Relaxed crystal structures

Sr3AlP3 (Cmce), relaxed in r2SCAN:
{"group": "Cmce", "cell": {"a": 18.71, "b": 6.464, "c": 12.41}, "sites": [["Sr", "16g", 0.1773, 0.3149, 0.1314], ["Sr", "8f", 0, 0.1684, 0.3472], ["Al", "8d", 0.084, 0, 0], ["P", "16g", 0.3426, 0.2999, 0.1187], ["P", "8f", 0, 0.2068, 0.0993]]}

Sr3AlP3 (Pnma), relaxed in r2SCAN:
{"group": "Pnma", "cell": {"a": 12.808, "b": 4.255, "c": 13.577}, "sites": [["Sr", "4c", 0.2771, 0.25, 0.2956], ["Sr", "4c", 0.5804, 0.25, 0.3964], ["Sr", "4c", 0.3649, 0.25, 0.0009], ["Al", "4c", 0.5556, 0.25, 0.7947], ["P", "4c", 0.5872, 0.25, 0.6211], ["P", "4c", 0.7275, 0.25, 0.8708], ["P", "4c", 0.0384, 0.25, 0.3443]]}

Ca3AlP3 (Cmce), relaxed in r2SCAN:
{"group": "Cmce", "cell": {"a": 17.887, "b": 6.212, "c": 11.786}, "sites": [["Ca", "16g", 0.1785, 0.3169, 0.1321], ["Ca", "8f", 0, 0.1695, 0.3486], ["Al", "8d", 0.0858, 0, 0], ["P", "16g", 0.3404, 0.2863, 0.1212], ["P", "8f", 0, 0.2157, 0.1048]]}

Mg3AlP3 (P63mc), relaxed in r2SCAN:
{"group": "P6_3mc", "cell": {"a": 4.059, "c": 19.738}, "sites": [["Mg", "2a", 0, 0, 0], ["Mg", "2b", "1/3", "2/3", 0.2804], ["Mg", "2b", "1/3", "2/3", 0.8839], ["Al", "2b", "1/3", "2/3", 0.638], ["P", "2b", "1/3", "2/3", 0.0939], ["P", "2b", "1/3", "2/3", 0.7552], ["P", "2b", "1/3", "2/3", 0.4294]]}

Mg3AlP3 (P21/c), relaxed in r2SCAN:
{"group": "P2_1/c", "cell": {"a": 10.656, "b": 8.233, "c": 7.063, "beta": 103.13}, "sites": [["Al", "4e", 0.0879, 0.1332, 0.1093], ["Mg", "4e", 0.112, 0.6149, 0.1251], ["Mg", "4e", 0.3907, 0.8798, 0.0509], ["Mg", "4e", 0.3943, 0.3684, 0.0427], ["P", "4e", 0.1469, 0.8877, 0.9872], ["P", "4e", 0.1505, 0.36, 0.9516], ["P", "4e", 0.5088, 0.1239, 0.2522]]}

Mg3AlP3 (R3m), relaxed in r2SCAN:
{"group": "R3m", "cell": {"a": 4.101, "c": 31.146}, "sites": [["P", "3a", 0, 0, 0], ["Mg", "3a", 0, 0, 0.2977], ["Mg", "3a", 0, 0, 0.7027], ["Al", "3a", 0, 0, 0.1407], ["Mg", "3a", 0, 0, 0.874], ["P", "3a", 0, 0, 0.2172], ["P", "3a", 0, 0, 0.7847]]}

Mg3GaP3 (P21/c), relaxed in r2SCAN:
{"group": "P2_1/c", "cell": {"a": 10.717, "b": 8.23, "c": 7.049, "beta": 103.17}, "sites": [["Ga", "4e", 0.0933, 0.1361, 0.1144], ["Mg", "4e", 0.1085, 0.6181, 0.1294], ["Mg", "4e", 0.3903, 0.8784, 0.0492], ["Mg", "4e", 0.3956, 0.3693, 0.044], ["P", "4e", 0.1471, 0.8893, 0.992], ["P", "4e", 0.1528, 0.3643, 0.9577], ["P", "4e", 0.507, 0.1238, 0.2515]]}

Mg3InP3 (P21/c), relaxed in r2SCAN:
{"group": "P2_1/c", "cell": {"a": 10.831, "b": 8.439, "c": 7.294, "beta": 103.14}, "sites": [["In", "4e", 0.1106, 0.1286, 0.1177], ["Mg", "4e", 0.1027, 0.6253, 0.125], ["Mg", "4e", 0.3951, 0.8738, 0.0466], ["Mg", "4e", 0.3989, 0.3755, 0.0503], ["P", "4e", 0.1539, 0.8731, 0.9736], ["P", "4e", 0.1591, 0.3814, 0.9706], ["P", "4e", 0.4989, 0.1248, 0.2489]]}

Mg3AlP3 (P2/m), relaxed in r2SCAN:
{"group": "P2/m", "cell": {"a": 10.645, "b": 4.058, "c": 7.158, "beta": 102.49}, "sites": [["Al", "2m", 0.09, 0, 0.8618], ["Mg", "2n", 0.1073, 0.5, 0.3706], ["Mg", "2m", 0.3919, 0, 0.2954], ["Mg", "2n", 0.3931, 0.5, 0.8009], ["P", "2m", 0.1465, 0, 0.1954], ["P", "2n", 0.1508, 0.5, 0.7284], ["P", "1d", 0.5, 0, 0], ["P", "1h", 0.5, 0.5, 0.5]]}

Mg3AlP3 (P21/c), relaxed in r2SCAN:
{"group": "P2_1/c", "cell": {"a": 10.455, "b": 8.211, "c": 7.048, "beta": 90.06}, "sites": [["Al", "4e", 0.0878, 0.1324, 0.0801], ["Mg", "4e", 0.1049, 0.616, 0.0867], ["Mg", "4e", 0.3914, 0.8773, 0.9171], ["Mg", "4e", 0.3938, 0.3711, 0.915], ["P", "4e", 0.1468, 0.8871, 0.9354], ["P", "4e", 0.1511, 0.361, 0.9022], ["P", "4e", 0.5032, 0.1242, 0.7483]]}

Mg3AlP3 (P21/c), relaxed in r2SCAN:
{"group": "P2_1/c", "cell": {"a": 20.97, "b": 8.222, "c": 7.056, "beta": 96.69}, "sites": [["Al", "4e", 0.2942, 0.1329, 0.1798], ["Al", "4e", 0.2064, 0.8675, 0.9903], ["Mg", "4e", 0.3061, 0.6152, 0.1911], ["Mg", "4e", 0.4452, 0.8802, 0.0694], ["Mg", "4e", 0.4477, 0.3682, 0.0608], ["Mg", "4e", 0.1978, 0.3846, 0.9803], ["Mg", "4e", 0.0541, 0.1233, 0.1013], ["Mg", "4e", 0.0536, 0.6285, 0.1035], ["P", "4e", 0.3237, 0.8877, 0.0473], ["P", "4e", 0.3263, 0.3597, 0.0116], ["P", "4e", 0.5046, 0.124, 0.2507], ["P", "4e", 0.1767, 0.1133, 0.1243], ["P", "4e", 0.1755, 0.6388, 0.1576], ["P", "4e", 0.9987, 0.8759, 0.2514]]}

LaMg3P3 (P63/mmc), relaxed in PBEsol:
{"group": "P6_3/mmc", "cell": {"a": 4.238, "c": 20.796}, "sites": [["La", "2a", 0, 0, 0], ["Mg", "2c", "1/3", "2/3", 0.25], ["Mg", "4f", "1/3", "2/3", 0.6309], ["P", "2d", "1/3", "2/3", 0.75], ["P", "4f", "1/3", "2/3", 0.0818]]}
